Relaxed structures from a DFT study of the gas-phase protolysis TiBr4 + N2H4 → Ti(NH2NH)Br3 + HBr

They can include metastable forms and fragments. Learned potentials proposed many of the starting structures.

A free molecule (3 Br, 3 H, 2 N and 1 Ti atoms, singlet), relaxed in ωB97X-D3(BJ):
9
pbc="F F F"
Ti 0.029 -0.925 0.353
Br -0.083 -0.471 2.662
Br 2.131 -1.602 -0.466
Br -1.526 -2.602 -0.141
N -0.72 0.402 -0.657
H -1.394 0.831 -1.274
N 0.356 1.129 -0.158
H 1.075 1.378 -0.828
H 0.131 1.86 0.509

The reactants' complex (4 Br, 4 H, 2 N and 1 Ti atoms, singlet), relaxed in ωB97X-D3(BJ):
11
pbc="F F F"
Ti 0.569 -0.954 0.024
Br 0.856 -0.308 -2.332
Br 2.843 -1.106 0.514
Br -0.359 -3.05 -0.406
Br -0.193 -0.816 2.359
N -1.078 0.449 -0.194
H -1.41 0.697 -1.119
H -1.782 0.516 0.531
N 0.114 1.168 0.153
H 0.034 1.612 1.061
H 0.407 1.792 -0.59

An intermediate (4 Br, 4 H, 2 N and 1 Ti atoms, singlet), relaxed in ωB97X-D3(BJ):
11
pbc="F F F"
Ti 0.125 -1.071 0.792
Br 0.231 -0.637 3.084
Br 1.456 1.594 -2.199
Br 2.128 -1.762 -0.032
Br -1.538 -2.695 0.592
N -0.666 0.109 -0.692
H -1.664 0.261 -0.796
H -0.11 0.329 -1.582
N -0.041 0.91 0.296
H -0.661 1.548 0.785
H 0.739 1.414 -0.248
